Relaxed surfaces of AgInO2 (R-3m)

Miller indices refer to the conventional cell with roughly a = 3.3 Å, c = 18.9 Å. A slab's termination, or an adsorbate's site, needn't be the most stable one. Unless it was free, the lattice is the bulk crystal's, which may come from another functional.

A (01-12) slab (4 Ag, 4 In and 8 O atoms), relaxed in r2SCAN:
16
Lattice="3.2842 0 0 0 6.5955 0 0 0 23.7709" pbc="T T F"
O 0 3.006 7.248
In 1.642 1.882 7.873
Ag 0 4.988 7.903
O 0 0.458 8.32
O 1.642 2.156 10.004
In 0 0.83 10.509
Ag 1.642 4.15 10.582
O 1.642 6.154 11.112
O 0 1.313 12.659
Ag 0 3.317 13.189
In 1.642 0.041 13.262
O 0 5.311 13.767
O 1.642 0.413 15.451
Ag 1.642 2.479 15.868
In 0 5.585 15.898
O 1.642 4.461 16.523

A (01-12) slab with OH added as an adsorbate (8 Ag, 1 H, 8 In and 17 O atoms, net moment 1 μB), relaxed in r2SCAN with the first 16 atoms held:
34
Lattice="6.5685 0 0 0 6.5955 0 0 0 23.7709" pbc="T T F"
O 0 3.006 5.998
O 3.284 3.006 5.998
In 1.642 1.882 6.623
In 4.926 1.882 6.623
Ag 0 4.988 6.653
Ag 3.284 4.988 6.653
O 0 0.458 7.07
O 3.284 0.458 7.07
O 1.642 2.156 8.754
O 4.926 2.156 8.754
In 0 0.83 9.259
In 3.284 0.83 9.259
Ag 1.642 4.15 9.332
Ag 4.926 4.15 9.332
O 1.642 6.154 9.862
O 4.926 6.154 9.862
O 3.289 1.336 11.392
O 6.565 1.335 11.392
Ag 3.328 3.329 11.998
Ag 6.527 3.328 11.998
In 1.643 6.554 11.964
In 4.927 0.07 12.066
O 3.33 5.321 12.572
O 6.525 5.321 12.571
O 1.643 0.479 13.98
O 4.929 0.571 14.241
Ag 1.642 2.475 14.278
Ag 4.931 2.643 14.654
O 1.646 4.342 14.85
In 0.055 5.77 14.807
In 3.238 5.77 14.808
O 4.931 4.627 15.332
O 1.65 6.33 16.384
H 1.649 5.761 17.162

A (01-12) slab with OH added as an adsorbate (8 Ag, 1 H, 8 In and 17 O atoms, net moment 0.4 μB), relaxed in r2SCAN with the first 16 atoms held:
34
Lattice="6.5685 0 0 0 6.5955 0 0 0 23.7709" pbc="T T F"
O 0 3.006 5.998
O 3.284 3.006 5.998
In 1.642 1.882 6.623
In 4.926 1.882 6.623
Ag 0 4.988 6.653
Ag 3.284 4.988 6.653
O 0 0.458 7.07
O 3.284 0.458 7.07
O 1.642 2.156 8.754
O 4.926 2.156 8.754
In 0 0.83 9.259
In 3.284 0.83 9.259
Ag 1.642 4.15 9.332
Ag 4.926 4.15 9.332
O 1.642 6.154 9.862
O 4.926 6.154 9.862
O 0 1.348 11.408
O 3.285 1.302 11.381
Ag 3.287 3.283 11.94
In 1.634 0.027 12.01
In 4.935 0.028 12.011
Ag 6.567 3.337 12.062
O 3.285 5.271 12.467
O 0.001 5.344 12.621
O 1.752 0.473 14.11
O 4.817 0.474 14.111
In 3.285 5.58 14.605
Ag 1.619 2.478 14.729
Ag 4.95 2.479 14.726
In 0.001 5.842 14.858
O 1.623 4.496 15.243
O 4.95 4.496 15.241
O 0.001 0.99 16.124
H 0.001 0.911 17.083

A (01-12) slab (8 Ag, 8 In and 16 O atoms), relaxed in HSE06+D4 with the first 16 atoms held:
32
Lattice="6.5685 0 0 0 6.5955 0 0 0 23.7709" pbc="T T F"
O 0 3.006 5.998
O 3.284 3.006 5.998
In 1.642 1.882 6.623
In 4.926 1.882 6.623
Ag 0 4.988 6.653
Ag 3.284 4.988 6.653
O 0 0.458 7.07
O 3.284 0.458 7.07
O 1.642 2.156 8.754
O 4.926 2.156 8.754
In 0 0.83 9.259
In 3.284 0.83 9.259
Ag 1.642 4.15 9.332
Ag 4.926 4.15 9.332
O 1.642 6.154 9.862
O 4.926 6.154 9.862
O 0 1.299 11.398
O 3.284 1.299 11.398
Ag 0 3.299 11.904
Ag 3.284 3.299 11.904
In 1.642 0.027 11.986
In 4.926 0.027 11.986
O 0 5.291 12.459
O 3.284 5.291 12.459
O 1.642 0.358 14.162
O 4.926 0.358 14.162
Ag 1.642 2.408 14.611
Ag 4.926 2.408 14.611
In 0 5.524 14.579
In 3.284 5.524 14.579
O 1.642 4.405 15.185
O 4.926 4.405 15.185
